Relaxed surfaces of Ag8GeS6 (Pna21)

Miller indices refer to the conventional cell with roughly a = 15.1 Å, b = 7.5 Å, c = 10.6 Å. A slab's termination, or an adsorbate's site, needn't be the most stable one. Unless it was free, the lattice is the bulk crystal's, which may come from another functional.

A (100) slab (32 Ag, 4 Ge and 24 S atoms), relaxed in r2SCAN:
60
Lattice="7.489 0 0 0 10.6185 0 0 0 29.4654" pbc="T T F"
S 5.915 1.416 7.061
Ag 3.859 0.381 7.705
Ag 6.688 9.832 8.291
S 1.634 10.613 8.494
Ag 2.041 2.479 8.593
Ag 6.501 6.248 8.703
Ge 5.826 2.685 8.858
S 4.018 4.002 8.941
S 0.087 4.08 8.866
S 5.004 8.107 8.872
Ag 1.739 8.57 9.697
Ag 3.972 10.286 10.534
S 5.898 1.401 10.714
Ag 4.484 6.061 10.687
Ag 1.053 0.867 10.872
Ag 6.356 8.419 10.864
Ag 3.095 3.278 11.111
S 1.956 6.61 11.086
Ag 7.351 5.01 11.278
Ag 5.651 2.891 12.706
S 1.418 2.788 12.805
S 0.164 9.189 12.8
Ge 1.972 7.877 12.913
S 3.779 9.2 12.929
S 5.5 5.403 12.97
Ag 2.835 0.841 13.143
Ag 3.267 4.377 13.748
Ag 5.8 7.763 14.068
Ag 7.416 5.334 14.552
S 5.435 1.313 14.74
S 2.054 6.622 14.726
Ag 0.073 0.025 14.914
Ag 1.689 2.453 15.397
Ag 4.222 9.686 15.717
Ag 4.654 6.15 16.323
S 1.989 0.093 16.495
S 3.71 3.89 16.536
Ge 5.517 2.568 16.552
S 7.325 3.88 16.665
S 6.071 8.098 16.66
Ag 1.838 8.2 16.759
Ag 0.138 10.319 18.188
S 5.533 1.3 18.379
Ag 4.394 8.587 18.355
Ag 1.133 3.11 18.601
Ag 6.436 6.176 18.593
Ag 3.005 0.752 18.778
S 1.591 6.71 18.751
Ag 3.517 4.977 18.932
Ag 5.75 3.261 19.768
S 3.471 9.311 20.525
S 2.485 2.798 20.593
Ge 1.663 7.994 20.608
S 7.402 9.39 20.599
Ag 0.988 0.939 20.762
Ag 5.448 7.789 20.872
S 5.855 5.304 20.971
Ag 0.801 4.522 21.175
Ag 3.63 5.69 21.761
S 1.574 6.725 22.404

A (100) slab (32 Ag, 4 Ge and 24 S atoms), relaxed in r2SCAN with the first 26 atoms held:
60
Lattice="7.489 0 0 0 10.6185 0 0 0 29.3048" pbc="T T F"
Ag 1.994 2.487 11.751
Ag 6.946 9.72 11.893
Ag 6.692 6.298 12.239
S 5.049 8.129 12.586
S 1.716 0.054 12.684
Ge 5.754 2.631 12.729
S 0.043 3.969 12.704
S 3.949 3.948 12.794
Ag 1.724 8.164 12.867
Ag 3.702 10.427 14.248
Ag 4.669 6.224 14.356
S 5.777 1.308 14.504
Ag 6.476 8.549 14.511
Ag 2.732 3.24 14.794
S 2.032 6.617 14.801
Ag 0.925 0.915 14.949
Ag 7.446 5.118 15.057
Ag 5.468 2.855 16.438
S 0.205 9.258 16.511
S 5.461 5.363 16.621
Ge 2.009 7.941 16.576
S 3.788 9.278 16.6
S 1.304 2.82 16.719
Ag 2.948 0.989 17.066
Ag 3.202 4.411 17.412
Ag 5.739 7.797 17.554
S 1.945 6.9 6.912
Ag 1.376 4.682 7.616
Ag 4.003 5.862 7.629
Ag 2.917 0.696 8.597
S 5.908 4.928 8.738
Ge 1.926 7.996 8.875
S 3.841 9.147 8.864
S 1.825 2.77 9.013
S 0.094 9.212 8.997
Ag 5.909 7.424 9.135
Ag 4.283 3.126 9.34
Ag 0.306 0.958 9.773
Ag 0.44 4.816 10.259
Ag 4.3 5.656 10.703
S 2.019 6.713 10.73
S 5.584 1.414 10.886
Ag 3.744 10.184 11.216
Ag 0 4.875 18.089
S 1.839 6.724 18.418
Ag 0.555 0.347 18.602
S 5.763 1.403 18.574
Ag 4.185 10.125 19.046
Ag 4.051 6.267 19.532
Ag 0.539 8.435 19.965
Ag 2.164 2.115 20.169
S 3.838 3.903 20.308
S 5.57 8.08 20.292
Ge 5.67 2.686 20.43
S 0.096 3.838 20.441
S 2.163 10.237 20.567
Ag 6.662 6.006 20.707
Ag 0.258 0.553 21.676
Ag 5.12 9.991 21.689
S 5.689 1.591 22.393

A (010) slab (64 Ag, 8 Ge and 48 S atoms), relaxed in r2SCAN with the first 52 atoms held:
120
Lattice="10.6185 0 0 0 15.1872 0 0 0 29.4647" pbc="T T F"
Ag 4.411 6.556 11.531
Ag 0.989 6.211 11.784
Ag 0.915 11.687 11.913
Ag 3.24 3.938 12.001
S 2.82 13.457 12.292
Ag 2.487 0.896 12.738
S 6.617 3.945 12.7
Ge 7.941 5.72 12.723
S 6.658 7.533 12.691
S 0.054 9.422 12.704
Ag 8.164 9.605 12.712
S 0.054 1.828 13.016
Ag 8.164 2.011 13.008
Ag 2.487 8.489 12.982
S 6.617 11.539 13.02
Ge 7.941 13.314 12.997
S 6.658 15.126 13.029
S 2.82 5.863 13.428
Ag 3.24 11.532 13.719
Ag 0.915 4.093 13.808
Ag 0.989 13.804 13.936
Ag 4.411 14.15 14.189
S 9.258 5.655 14.528
Ag 0.113 7.802 14.601
S 3.969 1.849 14.689
Ag 10.427 10.986 14.69
Ag 5.118 4.201 14.775
S 9.278 13.338 14.776
Ag 5.422 7.385 14.863
S 3.948 9.532 14.937
Ag 9.72 1.038 15.275
Ag 6.298 1.383 15.529
Ag 8.549 3.656 15.745
Ag 6.224 11.094 15.657
S 8.129 9.324 16.036
S 1.349 0.061 16.435
S 1.308 3.648 16.444
S 5.363 13.359 16.448
Ge 2.631 1.873 16.468
Ag 7.797 6.698 16.482
Ag 2.855 13.176 16.456
Ge 2.631 9.467 16.742
Ag 7.797 14.292 16.727
Ag 2.855 5.582 16.753
S 5.363 5.766 16.761
S 1.349 7.655 16.774
S 1.308 11.242 16.765
S 8.129 1.73 17.173
Ag 8.549 11.249 17.464
Ag 6.224 3.501 17.552
Ag 6.298 8.977 17.68
Ag 9.72 8.631 17.934
S 3.631 2.134 6.787
S 3.637 9.523 7.342
Ag 4.636 4.114 7.747
Ag 5.685 1.393 7.79
Ag 4.89 11.474 8.024
Ag 4.777 7.576 8.111
Ag 9.745 0.967 8.594
S 8.06 9.459 8.568
S 1.329 0.058 8.694
Ge 2.451 1.976 8.663
S 5.235 13.768 8.71
S 1.172 3.778 8.797
Ag 2.839 13.124 9.196
S 7.557 1.455 9.263
Ag 2.77 5.702 9.309
S 5.51 5.674 9.33
Ge 2.468 9.553 9.263
S 1.159 11.326 9.322
Ag 7.568 7.17 9.424
S 1.258 7.698 9.396
Ag 7.487 13.951 9.689
Ag 8.589 3.552 9.868
Ag 6.092 9.564 9.945
Ag 8.599 11.338 9.96
Ag 5.829 3.257 10.337
Ag 9.754 8.816 10.349
S 3.688 1.925 10.616
S 9.22 5.706 10.88
Ag 5.137 12.108 10.902
S 3.906 9.611 11.033
Ag 5.159 15.032 10.983
Ag 0.296 0.177 11.068
Ag 0.495 3.27 11.086
S 9.313 13.307 11.229
S 4.003 1.88 18.236
S 9.215 5.577 18.432
Ag 5.804 11.917 18.379
Ag 5.605 15.01 18.397
Ag 10.468 0.156 18.482
Ag 10.446 3.079 18.562
S 3.911 9.481 18.585
S 8.997 13.262 18.848
Ag 4.445 6.371 19.115
Ag 0.52 11.93 19.128
Ag 3.29 3.849 19.504
Ag 0.782 5.623 19.52
Ag 3.279 11.635 19.596
Ag 2.178 1.236 19.776
Ag 2.259 8.017 20.041
S 6.468 3.861 20.143
S 6.567 7.49 20.069
S 0.201 9.513 20.135
Ge 7.777 5.635 20.202
Ag 8.079 9.485 20.155
S 2.248 13.732 20.202
Ag 8.149 2.064 20.269
S 6.481 11.409 20.668
S 10.544 1.42 20.755
Ge 7.76 13.211 20.802
S 6.638 15.129 20.771
S 2.751 5.728 20.897
Ag 4.436 14.22 20.871
Ag 10.199 3.713 21.44
Ag 10.086 7.611 21.354
Ag 9.945 11.073 21.718
Ag 0.376 13.794 21.675
S 8.946 5.664 22.123
S 8.941 13.053 22.678

A (001) slab (32 Ag, 4 Ge and 24 S atoms), relaxed in r2SCAN with the first 24 atoms held:
60
Lattice="7.489 0 0 0 15.1872 0 0 0 24.2169" pbc="T T F"
S 0.205 1.938 10.234
S 3.54 9.532 10.234
S 3.788 1.849 10.254
S 7.446 9.442 10.254
Ag 6.946 6.556 10.696
Ag 4.287 14.15 10.696
Ag 3.702 4.201 11.404
Ag 0.043 11.795 11.404
S 1.716 5.766 11.648
S 2.028 13.359 11.648
Ag 3.613 7.385 11.708
Ag 0.131 14.979 11.708
Ag 0.925 3.501 12.509
Ag 2.82 11.094 12.509
Ag 2.948 1.383 12.583
Ag 0.797 8.977 12.583
S 5.777 3.945 12.902
S 5.786 7.533 12.944
S 5.457 11.539 12.902
S 5.448 15.126 12.944
Ag 1.994 6.698 14.082
Ag 1.75 14.292 14.082
Ge 5.754 5.72 14.226
Ge 5.48 13.314 14.226
S 1.811 3.494 7.493
S 1.933 11.088 7.493
S 2.079 7.587 7.577
S 1.665 15.181 7.577
Ag 7.359 6.769 7.65
Ag 3.874 14.363 7.65
Ag 4.037 4.231 7.811
Ag 7.197 11.825 7.811
S 5.411 5.931 8.657
S 5.823 13.524 8.657
Ge 1.971 1.76 8.854
Ge 1.773 9.354 8.854
Ag 5.81 0.834 9.117
Ag 5.423 8.427 9.117
Ag 1.89 5.482 9.178
Ag 1.854 13.076 9.178
Ag 6.664 3.991 9.402
Ag 4.569 11.585 9.402
S 1.396 1.724 14.446
S 2.349 9.318 14.446
Ag 5.904 1.959 14.514
Ag 5.33 9.552 14.514
Ag 1.795 4.088 15.203
Ag 1.95 11.682 15.203
S 3.918 5.656 15.521
S 7.316 13.25 15.521
S 7.462 5.881 15.67
S 3.771 13.475 15.67
Ag 3.388 1.797 15.829
Ag 0.357 9.391 15.829
Ag 6.538 0.077 16.561
Ag 6.572 3.822 16.586
Ag 4.696 7.67 16.561
Ag 4.662 11.416 16.586
S 5.299 1.949 17.267
S 5.935 9.543 17.267

A (011) slab (64 Ag, 8 Ge and 48 S atoms), relaxed in r2SCAN with the first 50 atoms held:
120
Lattice="12.9937 0 0 0 15.1872 0 0 0 26.1597" pbc="T T F"
S 7.552 1.828 10.909
S 1.055 5.766 10.909
S 12.022 1.938 11.329
S 5.525 5.655 11.329
S 11.896 9.442 11.543
S 5.399 13.338 11.543
Ag 4.245 3.656 11.916
Ag 10.741 3.938 11.916
S 3.733 9.324 11.911
S 10.23 13.457 11.911
Ag 9.701 0.896 12.084
Ag 1.303 3.501 12.052
Ag 7.8 4.093 12.052
Ag 3.205 6.698 12.084
Ag 6.388 10.986 12.135
Ag 12.885 11.795 12.135
Ag 5.472 1.038 12.206
Ag 11.969 6.556 12.206
Ag 6.687 7.802 12.238
Ag 1.289 8.977 12.199
Ag 7.786 13.804 12.199
Ag 0.19 14.979 12.238
Ag 9.561 8.489 12.284
Ag 3.064 14.292 12.284
S 3.078 1.73 12.84
S 9.575 5.863 12.84
Ag 3.254 11.249 13.32
Ag 9.751 11.532 13.32
S 6.64 0.061 14.45
S 6.601 3.648 14.433
S 0.104 3.945 14.433
S 0.143 7.533 14.45
Ag 3.94 8.631 14.379
Ag 10.437 14.15 14.379
S 9.787 1.849 14.532
S 3.29 5.745 14.532
S 6.445 7.655 14.726
S 9.628 9.532 14.723
S 6.416 11.242 14.695
S 12.913 11.539 14.695
S 3.131 13.249 14.723
S 12.942 15.126 14.726
Ge 7.67 1.873 15.215
Ge 1.173 5.72 15.215
Ag 4.18 3.392 15.265
Ag 10.677 4.201 15.265
Ag 1.362 9.605 15.334
Ag 7.858 13.176 15.334
Ge 7.512 9.467 15.439
Ge 1.015 13.314 15.439
Ag 8.201 10.943 8.054
Ag 1.704 11.838 8.054
S 10.955 0.075 8.295
S 10.916 3.669 8.315
S 4.419 3.925 8.315
S 4.458 7.518 8.295
S 1.092 1.932 8.35
S 7.589 5.661 8.35
S 10.805 7.655 8.531
S 0.946 9.499 8.547
S 7.442 13.282 8.547
S 4.308 15.126 8.531
Ag 8.273 8.118 8.62
S 10.768 11.261 8.551
S 4.271 11.52 8.551
Ag 1.776 14.663 8.62
Ge 11.97 1.875 9.038
Ge 5.473 5.719 9.038
Ag 5.676 9.482 9.203
Ge 11.848 9.458 9.247
Ge 5.351 13.323 9.247
Ag 12.172 13.299 9.203
Ag 8.662 3.413 9.312
Ag 2.165 4.181 9.312
Ag 8.724 0.152 9.389
Ag 2.227 7.442 9.389
Ag 5.486 2.008 9.452
Ag 11.983 5.585 9.452
Ag 2.657 1.492 10.354
Ag 9.154 6.102 10.354
Ag 2.51 11.067 10.572
Ag 9.007 11.714 10.572
S 7.721 9.487 10.695
S 1.224 13.294 10.695
Ag 1.624 1.938 15.149
Ag 8.121 5.656 15.149
Ag 4.248 0.325 15.336
Ag 10.745 7.269 15.336
Ag 11.832 1.735 16.184
Ag 5.335 5.858 16.184
S 3.463 9.354 16.863
Ag 12.054 10.598 16.901
Ag 5.557 12.183 16.901
S 9.96 13.427 16.863
S 3.299 1.935 17.199
S 9.796 5.659 17.199
S 7.73 1.921 17.484
S 1.233 5.673 17.484
Ag 2.365 11.364 17.598
Ag 8.862 11.417 17.598
S 7.535 9.334 17.693
S 1.039 13.447 17.693
Ag 5.452 0.686 17.942
Ag 10.043 3.175 17.933
Ag 3.546 4.419 17.933
Ag 11.949 6.908 17.942
Ag 1.035 1.063 17.96
Ag 12.902 3.748 18.02
Ag 6.405 3.846 18.02
Ag 7.531 6.53 17.96
Ag 1.311 8.709 17.985
Ag 7.807 14.072 17.985
Ag 10.739 0.069 18.142
Ag 4.242 7.524 18.142
Ag 9.912 8.869 18.066
Ag 3.415 13.912 18.066
S 12.126 9.24 18.959
S 5.629 13.541 18.959
S 11.914 1.866 19.154
S 5.417 5.727 19.154
